Relaxed crystal structures

Hf2B (P-3m1), relaxed in r2SCAN:
{"group": "P-3m1", "cell": {"a": 3.389, "c": 5.452}, "sites": [["Hf", "2d", "1/3", "2/3", 0.2356], ["B", "1a", 0, 0, 0]]}

Hf2B (P63/mmc), relaxed in r2SCAN:
{"group": "P6_3/mmc", "cell": {"a": 3.168, "c": 22.349}, "sites": [["Hf", "4f", "1/3", "2/3", 0.1737], ["Hf", "4f", "2/3", "1/3", 0.0554], ["B", "2b", 0, 0, 0.25], ["B", "2d", "2/3", "1/3", 0.25]]}

Hf2B (I4/mcm), relaxed in r2SCAN:
{"group": "I4/mcm", "cell": {"a": 6.065, "c": 5.167}, "sites": [["Hf", "8h", 0.1672, 0.6672, 0], ["B", "4a", 0, 0, 0.25]]}

Hf2B (Cmcm), relaxed in r2SCAN:
{"group": "Cmcm", "cell": {"a": 3.424, "b": 17.681, "c": 3.202}, "sites": [["Hf", "4c", 0, 0.075, 0.25], ["Hf", "4c", 0, 0.3069, 0.25], ["B", "4c", 0, 0.4734, 0.25]]}

Hf2B (P-3m1), relaxed in r2SCAN:
{"group": "P-3m1", "cell": {"a": 3.164, "c": 11.294}, "sites": [["Hf", "2c", 0, 0, 0.1512], ["Hf", "2d", "1/3", "2/3", 0.3886], ["B", "2d", "1/3", "2/3", -0.0005]]}

Hf2B (P-6m2), relaxed in r2SCAN:
{"group": "P-6m2", "cell": {"a": 3.165, "c": 133.14}, "sites": [["Hf", "1a", 0, 0, 0], ["Hf", "2g", 0, 0, 0.026], ["Hf", "2g", 0, 0, 0.052], ["Hf", "2g", 0, 0, 0.0781], ["Hf", "2g", 0, 0, 0.1041], ["Hf", "2g", 0, 0, 0.1301], ["Hf", "2g", 0, 0, 0.156], ["Hf", "2h", "1/3", "2/3", 0.1756], ["Hf", "2g", 0, 0, 0.1945], ["Hf", "2h", "1/3", "2/3", 0.2138], ["Hf", "2g", 0, 0, 0.2328], ["Hf", "2h", "1/3", "2/3", 0.2519], ["Hf", "2g", 0, 0, 0.271], ["Hf", "2h", "1/3", "2/3", 0.2901], ["Hf", "2g", 0, 0, 0.3092], ["Hf", "2h", "1/3", "2/3", 0.3282], ["Hf", "2g", 0, 0, 0.3473], ["Hf", "2h", "1/3", "2/3", 0.3664], ["Hf", "2g", 0, 0, 0.3855], ["Hf", "2h", "1/3", "2/3", 0.4046], ["Hf", "2g", 0, 0, 0.4237], ["Hf", "2h", "1/3", "2/3", 0.4427], ["Hf", "2g", 0, 0, 0.4618], ["Hf", "2h", "1/3", "2/3", 0.4809], ["Hf", "1b", 0, 0, 0.5], ["B", "2h", "1/3", "2/3", 0.013], ["B", "2i", "2/3", "1/3", 0.013], ["B", "2h", "1/3", "2/3", 0.039], ["B", "2i", "2/3", "1/3", 0.039], ["B", "2h", "1/3", "2/3", 0.0651], ["B", "2i", "2/3", "1/3", 0.0651], ["B", "2h", "1/3", "2/3", 0.0911], ["B", "2i", "2/3", "1/3", 0.0911], ["B", "2h", "1/3", "2/3", 0.1171], ["B", "2i", "2/3", "1/3", 0.1171], ["B", "2h", "1/3", "2/3", 0.1432], ["B", "2i", "2/3", "1/3", 0.1432]]}

Hf2B (Pnma), relaxed in r2SCAN:
{"group": "Pnma", "cell": {"a": 4.958, "b": 3.217, "c": 12.172}, "sites": [["Hf", "4c", 0.1223, 0.25, 0.0939], ["Hf", "4c", 0.377, 0.25, 0.8286], ["B", "4c", 0.591, 0.25, 0.0165]]}

Hf2B (C2/m), relaxed in r2SCAN:
{"group": "C2/m", "cell": {"a": 12.415, "b": 3.215, "c": 4.957, "beta": 101.09}, "sites": [["Hf", "4i", 0.3435, 0, 0.1667], ["Hf", "4i", 0.079, 0, 0.2937], ["B", "4i", 0.2665, 0, 0.5989]]}

Hf2B (C2/m), relaxed in r2SCAN:
{"group": "C2/m", "cell": {"a": 15.181, "b": 3.146, "c": 9.534, "beta": 119.82}, "sites": [["Hf", "4i", 0.2427, 0, 0.1286], ["Hf", "4i", 0.5884, 0, 0.1987], ["Hf", "4i", 0.9443, 0, 0.2846], ["Hf", "4i", 0.1782, 0, 0.5326], ["B", "4i", 0.052, 0, 0.9734], ["B", "4i", 0.6021, 0, 0.9436]]}

Hf2B (C2/m), relaxed in r2SCAN:
{"group": "C2/m", "cell": {"a": 36.279, "b": 3.212, "c": 4.975, "beta": 93.83}, "sites": [["Hf", "4i", 0.0253, 0, 0.2614], ["Hf", "4i", 0.1287, 0, 0.8175], ["Hf", "4i", 0.218, 0, 0.6122], ["Hf", "4i", 0.3079, 0, 0.9032], ["Hf", "4i", 0.3974, 0, 0.6959], ["Hf", "4i", 0.4493, 0, 0.2244], ["B", "4i", 0.1548, 0, 0.362], ["B", "4i", 0.245, 0, 0.0906], ["B", "4i", 0.3345, 0, 0.4513]]}

Hf2B (Pmn21), relaxed in r2SCAN:
{"group": "Pmn2_1", "cell": {"a": 3.213, "b": 12.059, "c": 4.98}, "sites": [["Hf", "2a", 0, 0.0372, 0.001], ["Hf", "2a", 0, 0.1922, 0.5041], ["Hf", "2a", 0, 0.7296, 0.5042], ["Hf", "2a", 0, 0.4614, 0.2532], ["B", "2a", 0, 0.6508, 0.0362], ["B", "2a", 0, 0.3812, 0.7182]]}
